Relaxed structures from a DFT study of HI adsorbed on Al-terminated Al3Ti(110)

They can include metastable forms and reference structures, such as a clean host or a free molecule. Learned potentials proposed many of the starting structures, and made any amorphous part.

A slab (Al66HITi18), relaxed in rev-vdW-DF2 with the first 48 atoms held:
86
Lattice="10.842 0 0 -2.7105 12.9145 0 0 0 25" pbc="T T F"
Al 1.355 2.152 6
Al 4.066 2.152 6
Al 6.776 2.152 6
Al 9.487 2.152 6
Al -1.355 6.457 6
Al 1.355 6.457 6
Al 4.066 6.457 6
Al 6.776 6.457 6
Al -1.355 10.762 6
Al 1.355 10.762 6
Al 4.066 10.762 6
Al 6.776 10.762 6
Al 0 0 7.355
Ti 2.711 0 7.355
Al 5.421 0 7.355
Ti 8.132 0 7.355
Ti 0 4.305 7.355
Al 2.71 4.305 7.355
Ti 5.421 4.305 7.355
Al 8.132 4.305 7.355
Al 0 8.61 7.355
Ti 2.711 8.61 7.355
Al 5.421 8.61 7.355
Ti 8.131 8.61 7.355
Al 1.355 2.152 8.71
Al 4.066 2.152 8.71
Al 6.776 2.152 8.71
Al 9.487 2.152 8.71
Al -1.355 6.457 8.71
Al 1.355 6.457 8.71
Al 4.066 6.457 8.71
Al 6.776 6.457 8.71
Al -1.355 10.762 8.71
Al 1.355 10.762 8.71
Al 4.066 10.762 8.71
Al 6.776 10.762 8.71
Ti 0 0 10.066
Al 2.711 0 10.066
Ti 5.421 0 10.066
Al 8.132 0 10.066
Al 0 4.305 10.066
Ti 2.71 4.305 10.066
Al 5.421 4.305 10.066
Ti 8.132 4.305 10.066
Ti 0 8.61 10.066
Al 2.711 8.61 10.066
Ti 5.421 8.61 10.066
Al 8.131 8.61 10.066
Al 1.356 2.151 11.408
Al 4.069 2.152 11.409
Al 6.776 2.153 11.411
Al 9.491 2.152 11.408
Al 9.474 6.443 11.386
Al 1.348 6.465 11.4
Al 4.06 6.456 11.406
Al 6.768 6.46 11.408
Al -1.362 10.769 11.4
Al 1.356 10.765 11.406
Al 4.065 10.765 11.403
Al 6.776 10.761 11.406
Ti 8.145 0.003 12.78
Ti 0.004 4.289 12.753
Ti 5.426 4.3 12.777
Al -0.056 8.524 12.824
Ti 2.681 8.623 12.803
Ti 8.124 8.608 12.772
Ti 0.012 12.887 12.796
Al 5.45 0.038 12.937
Al 2.718 4.27 12.976
Al 8.14 4.293 12.983
Al 5.412 8.619 12.965
Al -2.698 12.9 12.968
Al -1.347 10.725 14.049
Al 1.361 2.134 14.066
Al 4.076 2.146 14.073
Al 9.504 2.146 14.063
Al 6.786 2.154 14.072
Al 1.41 6.391 14.111
Al 4.083 6.457 14.05
Al 6.765 6.463 14.055
Al 9.453 6.462 14.107
H 1.322 8.943 14.075
Al 1.399 10.834 14.076
Al 4.098 10.803 14.054
Al 6.79 10.755 14.06
I 0.058 6.608 16.512

A slab (Al66HITi18), relaxed in rev-vdW-DF2 with the first 48 atoms held:
86
Lattice="10.842 0 0 -2.7105 12.9145 0 0 0 25" pbc="T T F"
Al 1.355 2.152 6
Al 4.066 2.152 6
Al 6.776 2.152 6
Al 9.487 2.152 6
Al -1.355 6.457 6
Al 1.355 6.457 6
Al 4.066 6.457 6
Al 6.776 6.457 6
Al -1.355 10.762 6
Al 1.355 10.762 6
Al 4.066 10.762 6
Al 6.776 10.762 6
Al 0 0 7.355
Ti 2.711 0 7.355
Al 5.421 0 7.355
Ti 8.132 0 7.355
Ti 0 4.305 7.355
Al 2.71 4.305 7.355
Ti 5.421 4.305 7.355
Al 8.132 4.305 7.355
Al 0 8.61 7.355
Ti 2.711 8.61 7.355
Al 5.421 8.61 7.355
Ti 8.131 8.61 7.355
Al 1.355 2.152 8.71
Al 4.066 2.152 8.71
Al 6.776 2.152 8.71
Al 9.487 2.152 8.71
Al -1.355 6.457 8.71
Al 1.355 6.457 8.71
Al 4.066 6.457 8.71
Al 6.776 6.457 8.71
Al -1.355 10.762 8.71
Al 1.355 10.762 8.71
Al 4.066 10.762 8.71
Al 6.776 10.762 8.71
Ti 0 0 10.066
Al 2.711 0 10.066
Ti 5.421 0 10.066
Al 8.132 0 10.066
Al 0 4.305 10.066
Ti 2.71 4.305 10.066
Al 5.421 4.305 10.066
Ti 8.132 4.305 10.066
Ti 0 8.61 10.066
Al 2.711 8.61 10.066
Ti 5.421 8.61 10.066
Al 8.131 8.61 10.066
Al 1.355 2.153 11.409
Al 4.065 2.152 11.408
Al 6.776 2.152 11.408
Al 9.486 2.152 11.409
Al -1.356 6.457 11.403
Al 1.355 6.456 11.408
Al 4.066 6.457 11.408
Al 6.776 6.457 11.405
Al -1.355 10.762 11.403
Al 1.355 10.763 11.408
Al 4.065 10.763 11.409
Al 6.776 10.763 11.405
Ti 8.13 0 12.783
Ti -0.001 4.307 12.784
Ti 5.42 4.305 12.783
Ti 2.709 8.61 12.782
Ti 8.131 8.61 12.779
Ti -0.001 12.913 12.784
Al 5.42 -0.001 12.963
Al 10.84 0 12.968
Al 2.709 4.306 12.963
Al 8.13 4.305 12.967
Al -0.001 8.61 12.959
Al 5.419 8.61 12.962
Al 1.353 2.154 14.062
Al 4.064 2.151 14.062
Al 6.775 2.151 14.061
Al 9.486 2.153 14.063
Al -1.355 6.461 14.057
Al 1.355 6.459 14.062
Al 4.064 6.458 14.062
Al 6.773 6.46 14.056
Al -1.356 10.759 14.058
Al 1.355 10.76 14.061
Al 4.065 10.761 14.063
Al 6.774 10.759 14.055
I -1.798 8.611 17.038
H -1.375 8.608 18.634

A slab (Al66HITi18), relaxed in rev-vdW-DF2 with the first 48 atoms held:
86
Lattice="10.842 0 0 -2.7105 12.9145 0 0 0 25" pbc="T T F"
Al 1.355 2.152 6
Al 4.066 2.152 6
Al 6.776 2.152 6
Al 9.487 2.152 6
Al -1.355 6.457 6
Al 1.355 6.457 6
Al 4.066 6.457 6
Al 6.776 6.457 6
Al -1.355 10.762 6
Al 1.355 10.762 6
Al 4.066 10.762 6
Al 6.776 10.762 6
Al 0 0 7.355
Ti 2.711 0 7.355
Al 5.421 0 7.355
Ti 8.132 0 7.355
Ti 0 4.305 7.355
Al 2.71 4.305 7.355
Ti 5.421 4.305 7.355
Al 8.132 4.305 7.355
Al 0 8.61 7.355
Ti 2.711 8.61 7.355
Al 5.421 8.61 7.355
Ti 8.131 8.61 7.355
Al 1.355 2.152 8.71
Al 4.066 2.152 8.71
Al 6.776 2.152 8.71
Al 9.487 2.152 8.71
Al -1.355 6.457 8.71
Al 1.355 6.457 8.71
Al 4.066 6.457 8.71
Al 6.776 6.457 8.71
Al -1.355 10.762 8.71
Al 1.355 10.762 8.71
Al 4.066 10.762 8.71
Al 6.776 10.762 8.71
Ti 0 0 10.066
Al 2.711 0 10.066
Ti 5.421 0 10.066
Al 8.132 0 10.066
Al 0 4.305 10.066
Ti 2.71 4.305 10.066
Al 5.421 4.305 10.066
Ti 8.132 4.305 10.066
Ti 0 8.61 10.066
Al 2.711 8.61 10.066
Ti 5.421 8.61 10.066
Al 8.131 8.61 10.066
Al 9.501 2.137 11.386
Al 1.364 2.156 11.409
Al 4.072 2.153 11.406
Al 6.784 2.159 11.397
Al -1.349 6.464 11.399
Al 1.356 6.456 11.406
Al 4.067 6.46 11.403
Al 6.775 6.462 11.407
Al -1.355 10.758 11.411
Al 1.347 10.757 11.411
Al 4.064 10.764 11.41
Al 6.777 10.766 11.406
Al 8.189 4.217 12.825
Ti 0.009 4.307 12.773
Ti 5.451 4.317 12.803
Ti 2.695 8.612 12.78
Ti 8.121 8.584 12.795
Ti -0.005 12.908 12.777
Ti 5.419 12.899 12.754
Al 5.393 8.645 12.939
Al 2.72 4.314 12.965
Al -0.013 8.6 12.964
Al 2.702 12.878 12.969
Al 8.125 12.903 12.986
Al 9.479 6.423 14.047
Al 6.723 2.086 14.105
Al 1.367 2.156 14.056
Al 4.049 2.151 14.052
Al 9.523 2.157 14.106
H 6.808 4.644 14.077
Al 1.342 6.452 14.06
Al 4.035 6.496 14.053
Al 6.734 6.531 14.078
Al -1.365 10.751 14.067
Al 1.34 10.754 14.069
Al 4.061 10.758 14.074
Al 6.765 10.759 14.068
I 8.076 2.304 16.511

A slab (Al66HITi18), relaxed in rev-vdW-DF2 with the first 48 atoms held:
86
Lattice="10.842 0 0 -2.7105 12.9145 0 0 0 25" pbc="T T F"
Al 1.355 2.152 6
Al 4.066 2.152 6
Al 6.776 2.152 6
Al 9.487 2.152 6
Al -1.355 6.457 6
Al 1.355 6.457 6
Al 4.066 6.457 6
Al 6.776 6.457 6
Al -1.355 10.762 6
Al 1.355 10.762 6
Al 4.066 10.762 6
Al 6.776 10.762 6
Al 0 0 7.355
Ti 2.711 0 7.355
Al 5.421 0 7.355
Ti 8.132 0 7.355
Ti 0 4.305 7.355
Al 2.71 4.305 7.355
Ti 5.421 4.305 7.355
Al 8.132 4.305 7.355
Al 0 8.61 7.355
Ti 2.711 8.61 7.355
Al 5.421 8.61 7.355
Ti 8.131 8.61 7.355
Al 1.355 2.152 8.71
Al 4.066 2.152 8.71
Al 6.776 2.152 8.71
Al 9.487 2.152 8.71
Al -1.355 6.457 8.71
Al 1.355 6.457 8.71
Al 4.066 6.457 8.71
Al 6.776 6.457 8.71
Al -1.355 10.762 8.71
Al 1.355 10.762 8.71
Al 4.066 10.762 8.71
Al 6.776 10.762 8.71
Ti 0 0 10.066
Al 2.711 0 10.066
Ti 5.421 0 10.066
Al 8.132 0 10.066
Al 0 4.305 10.066
Ti 2.71 4.305 10.066
Al 5.421 4.305 10.066
Ti 8.132 4.305 10.066
Ti 0 8.61 10.066
Al 2.711 8.61 10.066
Ti 5.421 8.61 10.066
Al 8.131 8.61 10.066
Al 1.355 2.153 11.405
Al 4.066 2.152 11.403
Al 6.776 2.153 11.408
Al 9.486 2.153 11.409
Al -1.356 6.457 11.408
Al 1.355 6.457 11.409
Al 4.066 6.457 11.408
Al 6.776 6.457 11.408
Al -1.356 10.762 11.405
Al 1.355 10.762 11.403
Al 4.066 10.761 11.408
Al 6.776 10.762 11.408
Ti 2.71 0 12.778
Ti 8.13 0 12.782
Ti -0.001 4.305 12.783
Ti 5.42 4.303 12.784
Ti 2.71 8.611 12.784
Ti 8.13 8.61 12.783
Al 5.42 0 12.959
Al 10.84 0 12.962
Al 2.709 4.305 12.968
Al 8.131 4.304 12.963
Al -0.001 8.61 12.967
Al 5.42 8.61 12.963
Al 1.353 2.15 14.055
Al 4.066 2.15 14.058
Al 6.776 2.151 14.061
Al 9.486 2.151 14.063
Al 1.354 6.458 14.063
Al 4.064 6.458 14.062
Al 6.775 6.456 14.062
Al 9.486 6.456 14.061
Al -1.358 10.765 14.056
Al 1.355 10.765 14.057
Al 4.065 10.764 14.062
Al 6.775 10.763 14.062
I 3.584 0.005 17.043
H 3.982 0.008 18.646
